Relaxed structures from a DFT study of interstitial H near the interface of pseudomorphic Al0.25Ga0.75N on GaN(0001)

They can include metastable forms and reference structures, such as a clean host or a free molecule. Learned potentials proposed many of the starting structures, and made any amorphous part.

A periodic cell (Al20Ga140HN160, charge -1), relaxed in r2SCAN:
321
Lattice="12.7344 0 0 0 11.0283 0 0 0 25.7721" pbc="T T T"
N 3.183 1.836 0.663
N 6.364 1.838 0.708
N 9.548 1.834 0.658
N 12.732 1.836 0.704
N 1.589 4.59 0.706
N 4.775 4.591 0.711
N 7.954 4.59 0.706
N 11.142 4.587 0.706
N -0.001 7.347 0.659
N 3.183 7.349 0.706
N 6.364 7.347 0.661
N 9.548 7.349 0.704
N 1.593 10.105 0.706
N 4.772 10.106 0.706
N 7.957 10.105 0.706
N 11.139 10.105 0.703
Ga 1.595 0.92 1.335
Ga 4.768 0.919 1.339
Ga 7.962 0.92 1.335
Ga 11.135 0.919 1.334
Ga 0 3.67 1.348
Ga 3.181 3.667 1.341
Ga 9.546 3.664 1.337
Ga 1.586 6.431 1.337
Ga 4.778 6.433 1.342
Ga 7.95 6.431 1.336
Ga 11.146 6.431 1.333
Ga 3.183 9.185 1.347
Ga 6.363 9.179 1.335
Ga 9.548 9.186 1.344
Ga 12.733 9.18 1.332
Ga 6.365 3.674 1.353
N 1.593 0.921 3.284
N 4.771 0.918 3.291
N 7.957 0.921 3.284
N 11.138 0.918 3.282
N 0.002 3.668 3.293
N 3.181 3.673 3.293
N 6.365 3.675 3.301
N 9.544 3.666 3.286
N 1.59 6.429 3.285
N 4.775 6.432 3.294
N 7.952 6.429 3.285
N 11.142 6.426 3.281
N 0 9.185 3.28
N 3.185 9.183 3.292
N 6.361 9.181 3.284
N 9.546 9.187 3.287
Ga 3.181 1.837 3.939
Ga 6.365 1.836 3.935
Ga 9.55 1.831 3.94
Ga 12.73 1.83 3.937
Ga 1.589 4.594 3.94
Ga 4.772 4.594 3.939
Ga 7.96 4.594 3.94
Ga 11.14 4.583 3.922
Ga 3.179 7.346 3.94
Ga 6.367 7.347 3.943
Ga 9.548 7.346 3.924
Ga 12.733 7.347 3.927
Ga 1.595 10.109 3.92
Ga 4.774 10.106 3.933
Ga 7.95 10.109 3.92
Ga 11.141 10.107 3.923
N 3.183 1.842 5.888
N 6.364 1.842 5.886
N 9.551 1.824 5.889
N 12.73 1.824 5.887
N 1.586 4.596 5.891
N 4.773 4.597 5.889
N 7.962 4.596 5.891
N 11.14 4.568 5.861
N 3.177 7.347 5.891
N 6.37 7.347 5.893
N 9.55 7.347 5.864
N 12.731 7.347 5.866
N 1.606 10.115 5.859
N 4.774 10.11 5.883
N 7.939 10.115 5.859
N 11.141 10.102 5.863
Ga 1.591 0.914 6.526
Ga 4.774 0.919 6.528
Ga 7.954 0.914 6.526
Ga 11.141 0.893 6.549
Ga 3.179 3.681 6.532
Ga 6.368 3.68 6.532
Ga 9.551 3.664 6.529
Ga 12.73 3.663 6.529
Ga 4.773 6.435 6.535
Ga 11.14 6.41 6.499
Ga 0.011 9.193 6.497
Ga 3.181 9.188 6.526
Ga 6.365 9.189 6.526
Ga 9.535 9.193 6.497
Ga 1.573 6.438 6.551
Ga 7.974 6.438 6.551
N 11.141 6.339 8.41
N 0.072 9.226 8.409
N 9.473 9.228 8.409
N 1.604 0.926 8.478
N 4.773 0.924 8.481
N 7.942 0.927 8.478
N 11.14 0.868 8.498
N 0.005 3.645 8.483
N 9.542 3.645 8.481
N 3.18 3.687 8.484
N 6.367 3.687 8.486
N 1.555 6.448 8.499
N 4.773 6.439 8.486
N 7.992 6.449 8.499
N 3.196 9.188 8.48
N 6.35 9.188 8.477
Ga 3.182 1.848 9.115
Ga 6.365 1.847 9.117
Ga 9.558 1.806 9.116
Ga 12.723 1.805 9.118
Ga 1.576 4.609 9.117
Ga 4.772 4.604 9.12
Ga 7.973 4.609 9.118
Ga 11.139 4.563 9.103
Ga 3.162 7.347 9.117
Ga 6.386 7.349 9.115
Ga 12.626 7.407 9.148
Ga 11.141 9.978 9.15
Ga 1.606 10.115 9.103
Ga 4.774 10.109 9.118
Ga 7.937 10.115 9.103
Ga 9.657 7.408 9.15
H 11.138 8.266 9.779
N 0.002 1.84 11.08
N 3.183 1.831 11.072
N 6.364 1.829 11.077
N 9.545 1.842 11.075
N 1.6 4.587 11.079
N 4.771 4.592 11.079
N 7.951 4.587 11.079
N 11.138 4.595 11.071
N 0.04 7.324 11.127
N 3.188 7.346 11.079
N 6.359 7.348 11.073
N 9.507 7.321 11.133
N 1.586 10.106 11.07
N 4.776 10.106 11.077
N 7.957 10.106 11.07
N 11.143 10.155 11.133
Ga 1.588 0.913 11.708
Ga 4.772 0.913 11.709
Ga 7.962 0.913 11.708
Ga 11.139 0.939 11.728
Ga -0.001 3.68 11.696
Ga 3.182 3.666 11.71
Ga 6.364 3.668 11.699
Ga 9.547 3.678 11.707
Ga 1.608 6.42 11.727
Ga 4.775 6.433 11.71
Ga 7.936 6.42 11.728
Ga 11.142 6.441 11.712
Ga 3.177 9.185 11.697
Ga 6.369 9.183 11.708
Ga 9.559 9.181 11.702
Ga 12.723 9.179 11.712
N 1.621 0.933 13.675
N 4.742 0.931 13.675
N 7.988 0.933 13.676
N 11.11 0.947 13.695
N 3.183 3.633 13.677
N 9.546 3.639 13.677
N 0 3.675 13.652
N 6.363 3.669 13.653
N 1.57 6.441 13.695
N 4.804 6.447 13.678
N 7.914 6.441 13.695
N 11.171 6.445 13.685
N 6.365 9.15 13.676
N 0 9.152 13.685
N 3.181 9.186 13.652
N 9.546 9.188 13.661
Ga 0 1.839 14.29
Al 3.182 1.832 14.274
Ga 6.365 1.832 14.285
Al 9.547 1.839 14.279
Ga 1.592 4.588 14.292
Ga 4.773 4.591 14.286
Ga 7.954 4.588 14.291
Ga 11.14 4.592 14.287
Al 0.001 7.346 14.272
Ga 3.185 7.349 14.292
Al 6.362 7.348 14.28
Ga 9.546 7.346 14.282
Ga 1.589 10.105 14.287
Ga 4.773 10.104 14.284
Ga 7.957 10.105 14.287
Ga 11.14 10.11 14.282
N 3.182 1.834 16.171
N 9.546 1.836 16.176
N 6.364 1.87 16.247
N 4.804 4.573 16.248
N 11.171 4.572 16.25
N -0.001 7.348 16.173
N 6.362 7.35 16.177
N 9.547 7.383 16.248
N 1.622 10.088 16.249
N 4.742 10.088 16.246
N 7.986 10.089 16.249
N 11.109 10.089 16.248
N 0 1.871 16.251
N 1.56 4.571 16.252
N 7.924 4.571 16.252
N 3.184 7.386 16.253
Ga 1.596 0.918 16.847
Ga 4.767 0.918 16.846
Ga 7.961 0.919 16.848
Ga 11.134 0.919 16.844
Ga 3.182 3.664 16.848
Al 6.364 3.671 16.844
Ga 9.548 3.666 16.849
Al 12.732 3.672 16.846
Ga 1.584 6.433 16.845
Ga 4.779 6.432 16.849
Ga 7.95 6.433 16.845
Ga 11.146 6.433 16.843
Al 3.182 9.187 16.844
Ga 6.364 9.181 16.848
Al 9.548 9.186 16.84
Ga 12.732 9.18 16.843
N 6.364 3.671 18.738
N 12.732 3.672 18.739
N 3.182 9.187 18.738
N 9.548 9.187 18.735
N 1.623 0.934 18.807
N 4.74 0.934 18.806
N 7.989 0.934 18.807
N 11.107 0.935 18.805
N 3.182 3.633 18.807
N 9.548 3.634 18.808
N 1.557 6.448 18.806
N 4.806 6.448 18.808
N 7.923 6.448 18.806
N 11.173 6.449 18.805
N 6.364 9.148 18.807
N 12.732 9.148 18.805
Al 3.182 1.834 19.408
Ga 6.364 1.84 19.408
Al 9.549 1.834 19.407
Ga 12.732 1.84 19.407
Ga 1.584 4.588 19.408
Ga 4.779 4.587 19.409
Ga 7.95 4.588 19.407
Ga 11.146 4.589 19.408
Al 6.365 7.348 19.407
Al 12.732 7.348 19.405
Ga 3.181 7.355 19.408
Ga 9.549 7.355 19.406
Ga 1.595 10.102 19.407
Ga 4.767 10.102 19.409
Ga 7.962 10.102 19.407
Ga 11.135 10.102 19.405
N 3.182 1.834 21.297
N 9.548 1.834 21.296
N 6.365 7.348 21.296
N 12.732 7.348 21.295
N 6.364 1.872 21.367
N 12.732 1.872 21.366
N 1.557 4.572 21.366
N 4.806 4.572 21.367
N 7.923 4.572 21.366
N 11.173 4.572 21.366
N 3.182 7.386 21.366
N 9.548 7.386 21.365
N 1.623 10.086 21.366
N 4.74 10.086 21.367
N 7.989 10.086 21.366
N 11.107 10.086 21.364
Ga 1.596 0.919 21.97
Ga 4.767 0.919 21.971
Ga 7.963 0.919 21.97
Ga 11.134 0.918 21.968
Ga 3.181 3.665 21.971
Al 6.364 3.672 21.971
Ga 9.548 3.665 21.969
Al 12.732 3.672 21.97
Ga 1.583 6.433 21.969
Ga 4.779 6.433 21.97
Ga 7.95 6.433 21.969
Ga 11.147 6.433 21.969
Al 3.181 9.186 21.971
Ga 6.365 9.179 21.97
Al 9.548 9.186 21.969
Ga 12.732 9.179 21.968
N 1.625 0.936 23.924
N 4.738 0.936 23.925
N 7.991 0.936 23.924
N 11.105 0.935 23.922
N 3.182 3.632 23.925
N 9.548 3.632 23.924
N 6.364 3.672 23.862
N 12.732 3.672 23.861
N 1.555 6.449 23.924
N 4.808 6.449 23.925
N 7.921 6.449 23.924
N 11.175 6.449 23.924
N 6.364 9.146 23.924
N 12.732 9.146 23.923
N 3.182 9.186 23.861
N 9.548 9.186 23.86
Al 3.182 1.835 24.54
Ga 6.364 1.839 24.531
Al 9.548 1.834 24.536
Ga 12.732 1.839 24.528
Ga 1.586 4.589 24.53
Ga 4.777 4.589 24.533
Ga 7.952 4.589 24.53
Ga 11.144 4.588 24.529
Al 6.364 7.348 24.538
Al 12.733 7.348 24.537
Ga 3.182 7.352 24.53
Ga 9.548 7.352 24.528
Ga 1.594 10.103 24.529
Ga 4.769 10.103 24.53
Ga 7.96 10.103 24.529
Ga 11.136 10.103 24.528

A periodic cell (Al20Ga140HN160, charge +1), relaxed in r2SCAN:
321
Lattice="12.7344 0 0 0 11.0283 0 0 0 25.7721" pbc="T T T"
N 3.181 1.84 0.667
N 6.365 1.842 0.712
N 9.549 1.84 0.667
N 12.732 1.842 0.712
N 1.588 4.596 0.714
N 4.775 4.596 0.713
N 7.955 4.596 0.712
N 11.142 4.596 0.712
N 3.181 7.356 0.714
N 6.365 7.354 0.668
N 9.549 7.356 0.712
N 12.732 7.354 0.668
N 1.591 10.111 0.713
N 4.771 10.111 0.714
N 7.959 10.111 0.712
N 11.138 10.111 0.712
Ga 1.594 0.925 1.332
Ga 4.768 0.925 1.332
Ga 7.962 0.924 1.333
Ga 11.135 0.924 1.333
Ga 3.181 3.672 1.333
Ga 6.366 3.678 1.345
Ga 9.548 3.672 1.333
Ga 12.731 3.678 1.345
Ga 1.584 6.438 1.334
Ga 4.778 6.438 1.333
Ga 7.952 6.438 1.332
Ga 11.144 6.438 1.332
Ga 3.181 9.193 1.345
Ga 6.366 9.187 1.331
Ga 9.548 9.192 1.344
Ga 12.731 9.187 1.331
N 1.591 0.926 3.291
N 4.771 0.926 3.291
N 7.959 0.924 3.292
N 11.138 0.924 3.292
N 3.181 3.678 3.292
N 6.366 3.68 3.299
N 9.548 3.677 3.292
N 12.731 3.68 3.299
N 1.587 6.438 3.295
N 4.775 6.438 3.295
N 7.956 6.437 3.291
N 11.141 6.437 3.291
N 3.181 9.196 3.302
N 6.366 9.192 3.29
N 9.548 9.193 3.299
N 12.73 9.192 3.29
Ga 3.181 1.842 3.926
Ga 6.366 1.842 3.923
Ga 9.548 1.842 3.927
Ga 12.73 1.841 3.923
Ga 1.589 4.597 3.921
Ga 4.773 4.597 3.921
Ga 7.958 4.599 3.923
Ga 11.138 4.599 3.923
Ga 3.181 7.356 3.92
Ga 6.368 7.357 3.923
Ga 9.548 7.355 3.923
Ga 12.729 7.357 3.922
Ga 1.585 10.117 3.916
Ga 4.778 10.117 3.916
Ga 7.957 10.114 3.923
Ga 11.139 10.114 3.922
N 3.181 1.845 5.887
N 6.367 1.844 5.883
N 9.549 1.843 5.885
N 12.73 1.844 5.883
N 1.589 4.597 5.883
N 4.774 4.597 5.883
N 7.958 4.6 5.884
N 11.139 4.6 5.884
N 3.181 7.36 5.89
N 6.37 7.359 5.882
N 9.549 7.357 5.883
N 12.727 7.359 5.882
N 1.583 10.12 5.877
N 4.78 10.12 5.877
N 7.958 10.115 5.883
N 11.139 10.115 5.883
Ga 1.586 0.929 6.511
Ga 4.776 0.929 6.511
Ga 7.958 0.924 6.514
Ga 11.139 0.924 6.514
Ga 3.181 3.683 6.515
Ga 6.369 3.68 6.513
Ga 9.548 3.68 6.515
Ga 12.728 3.68 6.513
Ga 1.579 6.434 6.495
Ga 4.784 6.434 6.495
Ga 7.96 6.437 6.513
Ga 11.137 6.437 6.513
Ga 3.181 9.216 6.479
Ga 6.369 9.197 6.51
Ga 9.548 9.195 6.513
Ga 12.728 9.197 6.509
N 1.588 0.93 8.474
N 4.774 0.93 8.474
N 7.957 0.924 8.473
N 11.14 0.924 8.473
N 3.181 3.687 8.48
N 6.366 3.683 8.478
N 9.548 3.68 8.475
N 12.731 3.683 8.478
N 1.587 6.444 8.466
N 4.776 6.444 8.466
N 7.957 6.437 8.474
N 11.14 6.437 8.474
N 3.181 9.236 8.453
N 6.367 9.195 8.472
N 9.548 9.194 8.475
N 12.73 9.195 8.472
Ga 3.181 7.407 8.944
Ga 3.181 1.845 9.105
Ga 6.369 1.842 9.106
Ga 9.549 1.842 9.106
Ga 12.728 1.842 9.106
Ga 1.583 4.599 9.102
Ga 4.779 4.599 9.102
Ga 7.962 4.6 9.11
Ga 11.135 4.6 9.11
Ga 6.373 7.359 9.101
Ga 9.548 7.356 9.105
Ga 12.724 7.359 9.101
Ga 1.575 10.125 9.093
Ga 4.788 10.126 9.093
Ga 7.96 10.116 9.107
Ga 11.137 10.116 9.107
H 3.182 6.251 10.663
N 3.181 7.213 11.03
N 0.001 1.827 11.065
N 3.181 1.836 11.063
N 6.362 1.827 11.065
N 9.549 1.838 11.061
N 1.591 4.608 11.074
N 4.771 4.608 11.074
N 7.958 4.594 11.069
N 11.139 4.594 11.069
N 6.391 7.36 11.061
N 9.549 7.354 11.064
N 12.706 7.36 11.061
N 1.589 10.086 11.057
N 4.773 10.086 11.057
N 7.956 10.113 11.066
N 11.141 10.113 11.065
Ga 1.59 0.919 11.708
Ga 4.773 0.919 11.708
Ga 7.962 0.92 11.709
Ga 11.135 0.92 11.709
Ga 3.181 3.668 11.722
Ga 6.372 3.663 11.698
Ga 9.548 3.669 11.71
Ga 12.725 3.662 11.698
Ga 7.978 6.429 11.714
Ga 11.119 6.429 11.714
Ga 6.382 9.192 11.715
Ga 9.549 9.193 11.699
Ga 12.715 9.192 11.715
Ga 3.181 9.251 11.706
Ga 1.455 6.409 11.787
Ga 4.907 6.409 11.787
N 6.364 3.669 13.643
N 12.733 3.668 13.643
N 3.181 9.16 13.619
N 9.548 9.186 13.644
N 1.623 0.923 13.663
N 4.74 0.923 13.663
N 7.988 0.933 13.666
N 11.109 0.933 13.666
N 3.181 3.634 13.674
N 9.548 3.636 13.668
N 1.546 6.444 13.7
N 4.817 6.444 13.701
N 7.927 6.446 13.67
N 11.17 6.446 13.67
N 6.367 9.147 13.669
N 12.729 9.147 13.669
Al 3.181 1.826 14.278
Ga 6.367 1.829 14.29
Al 9.549 1.835 14.277
Ga 12.731 1.829 14.29
Ga 1.585 4.573 14.308
Ga 4.777 4.574 14.308
Ga 7.958 4.588 14.293
Ga 11.139 4.588 14.293
Ga 3.181 7.336 14.303
Ga 9.549 7.35 14.296
Al 6.382 7.354 14.301
Al 12.715 7.354 14.301
Ga 1.584 10.099 14.291
Ga 4.779 10.098 14.291
Ga 7.961 10.108 14.293
Ga 11.136 10.108 14.293
N 3.182 1.832 16.166
N 9.549 1.834 16.167
N -0.001 1.868 16.241
N 6.364 1.868 16.241
N 7.925 4.572 16.244
N 11.172 4.572 16.244
N 6.368 7.349 16.18
N 12.729 7.349 16.18
N 3.182 7.381 16.244
N 9.549 7.383 16.245
N 1.624 10.083 16.237
N 4.739 10.082 16.237
N 7.987 10.087 16.243
N 11.11 10.087 16.243
N 1.559 4.57 16.251
N 4.804 4.571 16.251
Ga 1.596 0.917 16.853
Ga 4.766 0.916 16.853
Ga 7.964 0.919 16.854
Ga 11.133 0.919 16.854
Ga 3.181 3.66 16.86
Al 6.367 3.669 16.852
Ga 9.548 3.663 16.854
Al 12.73 3.669 16.852
Ga 1.581 6.431 16.86
Ga 4.782 6.431 16.86
Ga 7.954 6.43 16.86
Ga 11.143 6.43 16.86
Al 3.181 9.184 16.853
Ga 6.366 9.181 16.858
Al 9.548 9.186 16.851
Ga 12.73 9.181 16.858
N 6.365 3.672 18.738
N 12.731 3.672 18.738
N 3.181 9.186 18.737
N 9.548 9.187 18.738
N 1.623 0.933 18.804
N 4.74 0.933 18.804
N 7.99 0.935 18.805
N 11.107 0.935 18.805
N 3.181 3.633 18.809
N 9.548 3.635 18.806
N 1.557 6.448 18.808
N 4.806 6.449 18.808
N 7.924 6.448 18.809
N 11.173 6.448 18.809
N 6.364 9.15 18.807
N 12.732 9.15 18.807
Al 3.181 1.833 19.414
Ga 6.365 1.84 19.416
Al 9.549 1.835 19.413
Ga 12.732 1.84 19.416
Ga 1.583 4.587 19.417
Ga 4.779 4.587 19.417
Ga 7.951 4.587 19.417
Ga 11.146 4.588 19.417
Al 6.365 7.349 19.415
Al 12.732 7.349 19.415
Ga 3.181 7.355 19.419
Ga 9.549 7.356 19.418
Ga 1.596 10.103 19.417
Ga 4.767 10.102 19.417
Ga 7.963 10.104 19.416
Ga 11.134 10.104 19.416
N 3.182 1.836 21.299
N 9.549 1.836 21.299
N 6.365 7.351 21.3
N 12.732 7.351 21.3
N 6.365 1.874 21.369
N 12.733 1.874 21.369
N 1.557 4.574 21.37
N 4.806 4.574 21.37
N 7.924 4.574 21.37
N 11.173 4.574 21.37
N 3.181 7.389 21.371
N 9.549 7.389 21.371
N 1.623 10.088 21.37
N 4.74 10.088 21.37
N 7.99 10.089 21.369
N 11.107 10.089 21.369
Ga 1.596 0.921 21.976
Ga 4.767 0.921 21.976
Ga 7.963 0.922 21.975
Ga 11.134 0.921 21.975
Ga 3.181 3.667 21.976
Al 6.365 3.674 21.976
Ga 9.548 3.666 21.976
Al 12.732 3.674 21.976
Ga 1.583 6.435 21.976
Ga 4.78 6.435 21.976
Ga 7.95 6.435 21.976
Ga 11.147 6.435 21.976
Al 3.181 9.189 21.977
Ga 6.365 9.181 21.976
Al 9.548 9.189 21.976
Ga 12.732 9.181 21.976
N 1.624 0.939 23.93
N 4.738 0.939 23.93
N 7.992 0.94 23.93
N 11.105 0.939 23.93
N 3.181 3.636 23.93
N 9.548 3.636 23.93
N 6.364 3.676 23.867
N 12.732 3.676 23.867
N 1.555 6.453 23.931
N 4.808 6.453 23.931
N 7.922 6.453 23.93
N 11.175 6.453 23.93
N 3.181 9.19 23.868
N 6.365 9.15 23.93
N 9.548 9.191 23.867
N 12.732 9.15 23.93
Al 3.181 1.839 24.54
Ga 6.365 1.843 24.531
Al 9.549 1.838 24.54
Ga 12.732 1.843 24.531
Ga 1.586 4.593 24.532
Ga 4.777 4.593 24.532
Ga 7.953 4.593 24.531
Ga 11.144 4.593 24.531
Ga 3.181 7.357 24.532
Al 6.365 7.352 24.541
Ga 9.549 7.357 24.531
Al 12.732 7.352 24.541
Ga 1.593 10.107 24.532
Ga 4.769 10.107 24.532
Ga 7.961 10.108 24.531
Ga 11.136 10.108 24.531

A periodic cell (Al20Ga140HN160, charge +1), relaxed in HSE06:
321
Lattice="12.7344 0 0 0 11.0283 0 0 0 25.7721" pbc="T T T"
N 3.183 1.841 0.671
N 6.367 1.84 0.708
N 9.546 1.837 0.663
N 12.731 1.842 0.716
N 1.588 4.594 0.72
N 4.774 4.593 0.715
N 7.955 4.596 0.707
N 11.143 4.592 0.715
N 0 7.352 0.671
N 3.18 7.354 0.716
N 6.367 7.354 0.664
N 9.547 7.356 0.708
N 1.592 10.108 0.706
N 4.773 10.108 0.708
N 7.959 10.108 0.71
N 11.137 10.107 0.708
Ga 1.594 0.919 1.32
Ga 4.773 0.92 1.323
Ga 7.961 0.921 1.328
Ga 11.131 0.92 1.322
Ga 3.181 3.672 1.333
Ga 6.368 3.674 1.335
Ga 9.545 3.668 1.322
Ga 12.732 3.677 1.346
Ga 1.585 6.435 1.333
Ga 4.782 6.438 1.321
Ga 7.952 6.436 1.326
Ga 11.141 6.438 1.32
Ga 3.182 9.194 1.335
Ga 6.366 9.185 1.327
Ga 9.547 9.19 1.34
Ga 12.731 9.189 1.322
N 1.591 0.914 3.28
N 4.777 0.918 3.283
N 7.958 0.919 3.289
N 11.131 0.917 3.282
N -0.001 3.677 3.317
N 3.179 3.675 3.309
N 6.369 3.673 3.29
N 9.543 3.671 3.282
N 1.588 6.432 3.31
N 4.781 6.438 3.28
N 7.954 6.433 3.288
N 11.135 6.438 3.28
N 3.183 9.196 3.291
N 6.367 9.188 3.288
N 9.546 9.19 3.296
N 12.73 9.194 3.282
Ga 3.184 1.821 3.903
Ga 6.367 1.836 3.92
Ga 9.545 1.837 3.923
Ga 12.729 1.819 3.898
Ga 1.59 4.595 3.929
Ga 4.788 4.603 3.9
Ga 7.957 4.596 3.918
Ga 11.122 4.603 3.898
Ga 3.196 7.361 3.9
Ga 6.37 7.355 3.924
Ga 9.543 7.354 3.92
Ga 12.717 7.362 3.903
Ga 1.589 10.106 3.918
Ga 4.779 10.11 3.918
Ga 7.956 10.111 3.922
Ga 11.136 10.109 3.918
N 3.187 1.808 5.861
N 6.365 1.839 5.882
N 9.547 1.84 5.883
N 12.725 1.806 5.858
N 4.799 4.606 5.859
N 7.956 4.598 5.879
N 11.111 4.606 5.858
N 3.204 7.37 5.86
N 6.367 7.353 5.883
N 9.545 7.352 5.881
N 12.709 7.371 5.861
N 1.589 10.105 5.881
N 4.78 10.108 5.88
N 7.956 10.11 5.883
N 11.133 10.107 5.879
N 1.588 4.594 5.974
Ga 3.262 3.629 6.43
Ga 12.647 3.627 6.425
Ga 1.589 6.527 6.43
Ga 1.589 0.911 6.512
Ga 4.786 0.907 6.518
Ga 7.956 0.917 6.518
Ga 11.127 0.907 6.517
Ga 6.379 3.675 6.518
Ga 9.533 3.675 6.517
Ga 4.781 6.438 6.514
Ga 7.957 6.434 6.518
Ga 11.131 6.438 6.513
Ga 3.19 9.204 6.517
Ga 6.369 9.189 6.519
Ga 9.543 9.188 6.518
Ga 12.723 9.204 6.517
N 3.213 3.656 8.42
N 12.691 3.652 8.417
Ga 1.582 4.591 8.38
N 1.589 6.471 8.42
N 1.589 0.922 8.471
N 4.771 0.92 8.476
N 7.956 0.919 8.476
N 11.142 0.919 8.475
N 6.361 3.677 8.478
N 9.549 3.677 8.475
N 4.769 6.431 8.472
N 7.957 6.433 8.475
N 11.144 6.431 8.471
N 3.181 9.188 8.477
N 6.364 9.19 8.476
N 9.549 9.189 8.478
N 12.732 9.189 8.475
Ga 3.179 1.829 9.115
Ga 6.366 1.836 9.117
Ga 9.547 1.837 9.113
Ga 12.733 1.826 9.115
Ga 4.777 4.602 9.117
Ga 7.957 4.597 9.116
Ga 11.131 4.602 9.115
Ga 3.189 7.353 9.117
Ga 6.367 7.354 9.113
Ga 9.546 7.352 9.115
Ga 12.723 7.354 9.115
Ga 1.589 10.108 9.116
Ga 4.777 10.109 9.116
Ga 7.956 10.11 9.116
Ga 11.138 10.109 9.116
H 1.658 4.638 10.325
N 0 1.841 11.069
N 3.183 1.845 11.067
N 6.366 1.837 11.072
N 9.55 1.84 11.066
N 4.767 4.595 11.072
N 7.961 4.599 11.07
N 11.145 4.596 11.069
N 3.177 7.349 11.072
N 6.363 7.35 11.066
N 9.553 7.348 11.071
N 0.005 7.352 11.067
N 1.588 10.116 11.072
N 4.777 10.111 11.07
N 7.955 10.11 11.071
N 11.143 10.111 11.07
N 1.602 4.603 11.327
Ga 1.593 0.923 11.722
Ga 4.778 0.916 11.717
Ga 7.96 0.919 11.715
Ga 11.135 0.917 11.716
Ga 6.373 3.676 11.705
Ga 9.545 3.674 11.715
Ga 4.776 6.435 11.722
Ga 7.956 6.436 11.716
Ga 11.144 6.436 11.721
Ga 3.186 9.199 11.706
Ga 6.367 9.187 11.715
Ga 9.548 9.19 11.704
Ga 12.73 9.196 11.717
Ga 3.241 3.642 11.786
Ga 12.685 3.649 11.758
Ga 1.589 6.503 11.787
N 6.367 3.678 13.649
N 3.183 9.191 13.65
N 9.55 9.191 13.648
N 1.622 0.939 13.678
N 4.744 0.937 13.674
N 7.989 0.938 13.672
N 11.113 0.938 13.672
N 3.195 3.636 13.717
N 9.551 3.644 13.672
N 12.726 3.673 13.683
N 1.561 6.465 13.718
N 4.803 6.451 13.678
N 7.928 6.451 13.672
N 11.175 6.451 13.677
N 6.366 9.156 13.672
N 12.733 9.157 13.674
Al 3.186 1.829 14.302
Ga 6.367 1.841 14.296
Al 9.55 1.839 14.281
Ga 12.732 1.832 14.313
Ga 1.59 4.595 14.317
Ga 4.788 4.599 14.317
Ga 7.957 4.596 14.296
Ga 11.136 4.598 14.312
Ga 3.192 7.363 14.317
Al 6.368 7.354 14.282
Ga 9.549 7.356 14.296
Al 12.726 7.361 14.302
Ga 1.593 10.108 14.299
Ga 4.775 10.109 14.297
Ga 7.96 10.11 14.294
Ga 11.138 10.11 14.296
N 3.183 1.834 16.188
N 9.55 1.84 16.173
N 6.366 1.875 16.249
N 7.928 4.578 16.249
N 6.367 7.353 16.174
N 9.549 7.388 16.248
N 12.729 7.355 16.188
N 4.745 10.092 16.25
N 7.988 10.093 16.247
N 11.111 10.093 16.249
N -0.001 1.871 16.26
N 1.561 4.579 16.262
N 4.808 4.58 16.262
N 11.17 4.58 16.259
N 3.186 7.39 16.262
N 1.621 10.091 16.251
Ga 1.598 0.921 16.866
Ga 4.77 0.922 16.861
Ga 7.966 0.924 16.855
Ga 11.131 0.923 16.86
Ga 3.185 3.667 16.864
Al 6.369 3.676 16.857
Ga 9.548 3.667 16.86
Al 12.732 3.676 16.859
Ga 1.583 6.441 16.864
Ga 4.785 6.44 16.866
Ga 7.95 6.438 16.856
Ga 11.145 6.44 16.865
Al 3.184 9.194 16.858
Ga 6.367 9.182 16.855
Al 9.549 9.191 16.851
Ga 12.732 9.186 16.862
N 6.367 3.676 18.745
N 12.732 3.676 18.747
N 3.182 9.192 18.747
N 9.55 9.191 18.741
N 1.623 0.938 18.817
N 4.743 0.938 18.814
N 7.99 0.939 18.809
N 11.108 0.938 18.813
N 3.183 3.639 18.816
N 9.549 3.639 18.813
N 1.558 6.453 18.816
N 4.807 6.453 18.817
N 7.925 6.452 18.811
N 11.173 6.453 18.816
N 6.366 9.153 18.81
N 12.733 9.155 18.815
Al 3.183 1.838 19.418
Ga 6.367 1.846 19.417
Al 9.549 1.838 19.415
Ga 12.732 1.846 19.419
Ga 1.584 4.592 19.419
Ga 4.782 4.591 19.419
Ga 7.951 4.592 19.417
Ga 11.147 4.592 19.419
Ga 3.183 7.361 19.419
Al 6.367 7.353 19.416
Ga 9.549 7.361 19.417
Al 12.733 7.353 19.418
Ga 1.597 10.106 19.421
Ga 4.769 10.106 19.418
Ga 7.965 10.106 19.413
Ga 11.133 10.106 19.417
N 3.182 1.839 21.306
N 9.549 1.839 21.303
N 6.366 7.353 21.304
N 12.733 7.352 21.306
N 6.366 1.876 21.373
N 12.733 1.876 21.375
N 1.558 4.577 21.376
N 4.806 4.577 21.375
N 7.925 4.577 21.373
N 11.173 4.577 21.375
N 3.182 7.39 21.375
N 9.549 7.39 21.373
N 1.623 10.091 21.377
N 4.742 10.091 21.374
N 7.99 10.091 21.37
N 11.108 10.091 21.373
Ga 1.598 0.925 21.975
Ga 4.766 0.924 21.974
Ga 7.965 0.923 21.972
Ga 11.133 0.924 21.974
Ga 3.182 3.668 21.976
Al 6.365 3.676 21.975
Ga 9.549 3.668 21.974
Al 12.733 3.677 21.977
Ga 1.583 6.438 21.976
Ga 4.782 6.438 21.975
Ga 7.95 6.438 21.973
Ga 11.148 6.438 21.975
Al 3.183 9.19 21.976
Ga 6.366 9.182 21.972
Al 9.548 9.191 21.974
Ga 12.732 9.182 21.974
N 1.624 0.941 23.934
N 4.739 0.939 23.931
N 7.991 0.939 23.928
N 11.107 0.939 23.931
N 3.181 3.638 23.934
N 9.549 3.637 23.931
N -0.001 3.677 23.872
N 6.364 3.677 23.869
N 1.556 6.452 23.934
N 4.807 6.453 23.934
N 7.923 6.453 23.929
N 11.175 6.453 23.933
N 12.732 9.15 23.931
N 3.182 9.189 23.869
N 6.366 9.151 23.929
N 9.548 9.191 23.866
Al 3.183 1.839 24.539
Ga 6.367 1.843 24.525
Al 9.548 1.838 24.535
Ga 12.732 1.844 24.529
Ga 1.586 4.593 24.531
Ga 4.777 4.592 24.529
Ga 7.953 4.594 24.525
Ga 11.145 4.592 24.529
Al -0.001 7.352 24.539
Ga 3.181 7.357 24.529
Al 6.366 7.353 24.535
Ga 9.547 7.358 24.525
Ga 1.594 10.107 24.524
Ga 4.771 10.107 24.525
Ga 7.961 10.107 24.527
Ga 11.135 10.107 24.525
